Relaxed crystal structures

LaMg11Hg (C2/m), relaxed in r2SCAN:
{"group": "C2/m", "cell": {"a": 5.824, "b": 14.519, "c": 7.767, "beta": 111.27}, "sites": [["La", "2a", 0, 0, 0], ["Mg", "2c", 0, 0, 0.5], ["Mg", "4e", 0.25, 0.25, 0], ["Mg", "8j", 0.1044, 0.3942, 0.2173], ["Mg", "8j", 0.1766, 0.1746, 0.3549], ["Hg", "2d", 0, 0.5, 0.5]]}

ScMg11Zn (C2/m), relaxed in r2SCAN:
{"group": "C2/m", "cell": {"a": 5.683, "b": 14.273, "c": 7.584, "beta": 110.93}, "sites": [["Sc", "2a", 0, 0, 0], ["Mg", "2c", 0, 0, 0.5], ["Mg", "4e", 0.25, 0.25, 0], ["Mg", "8j", 0.0988, 0.3977, 0.2134], ["Mg", "8j", 0.1792, 0.1712, 0.3544], ["Zn", "2d", 0, 0.5, 0.5]]}

LaMg12 (I4/mmm), relaxed in r2SCAN:
{"group": "I4/mmm", "cell": {"a": 10.32, "c": 5.91}, "sites": [["La", "2a", 0, 0, 0], ["Mg", "8f", 0.25, 0.25, 0.25], ["Mg", "8i", 0.3527, 0, 0], ["Mg", "8j", 0.2853, 0.5, 0]]}

ScMg12 (I4/mmm), relaxed in r2SCAN:
{"group": "I4/mmm", "cell": {"a": 10.16, "c": 5.828}, "sites": [["Sc", "2a", 0, 0, 0], ["Mg", "8f", 0.25, 0.25, 0.25], ["Mg", "8i", 0.3494, 0, 0], ["Mg", "8j", 0.2912, 0.5, 0]]}

LaMg11Zn (C2/m), relaxed in r2SCAN:
{"group": "C2/m", "cell": {"a": 5.786, "b": 14.461, "c": 7.714, "beta": 111.12}, "sites": [["La", "2a", 0, 0, 0], ["Mg", "2c", 0, 0, 0.5], ["Mg", "4e", 0.25, 0.25, 0], ["Mg", "8j", 0.1016, 0.3949, 0.2202], ["Mg", "8j", 0.1798, 0.1733, 0.3568], ["Zn", "2d", 0, 0.5, 0.5]]}

LaMg11Cd (C2/m), relaxed in r2SCAN:
{"group": "C2/m", "cell": {"a": 5.857, "b": 14.554, "c": 7.799, "beta": 111.64}, "sites": [["La", "2a", 0, 0, 0], ["Mg", "2c", 0, 0, 0.5], ["Mg", "4e", 0.25, 0.25, 0], ["Mg", "8j", 0.1054, 0.3937, 0.2161], ["Mg", "8j", 0.1769, 0.1751, 0.3541], ["Cd", "2d", 0, 0.5, 0.5]]}

ScMg11Cd (C2/m), relaxed in r2SCAN:
{"group": "C2/m", "cell": {"a": 5.758, "b": 14.358, "c": 7.682, "beta": 111.41}, "sites": [["Sc", "2a", 0, 0, 0], ["Mg", "2c", 0, 0, 0.5], ["Mg", "4e", 0.25, 0.25, 0], ["Mg", "8j", 0.1033, 0.3965, 0.2099], ["Mg", "8j", 0.176, 0.1734, 0.3514], ["Cd", "2d", 0, 0.5, 0.5]]}

ScMg11Hg (C2/m), relaxed in r2SCAN:
{"group": "C2/m", "cell": {"a": 5.723, "b": 14.333, "c": 7.645, "beta": 110.86}, "sites": [["Sc", "2a", 0, 0, 0], ["Mg", "2c", 0, 0, 0.5], ["Mg", "4e", 0.25, 0.25, 0], ["Mg", "8j", 0.1027, 0.3971, 0.2105], ["Mg", "8j", 0.1754, 0.1728, 0.3522], ["Hg", "2d", 0, 0.5, 0.5]]}

LaMg11Hg (C2/m), relaxed in BEEF-vdW:
{"group": "C2/m", "cell": {"a": 5.889, "b": 14.645, "c": 7.817, "beta": 111.17}, "sites": [["La", "2a", 0, 0, 0], ["Mg", "2c", 0, 0, 0.5], ["Mg", "4e", 0.25, 0.25, 0], ["Mg", "8j", 0.1045, 0.394, 0.2153], ["Mg", "8j", 0.1717, 0.176, 0.3538], ["Hg", "2d", 0, 0.5, 0.5]]}
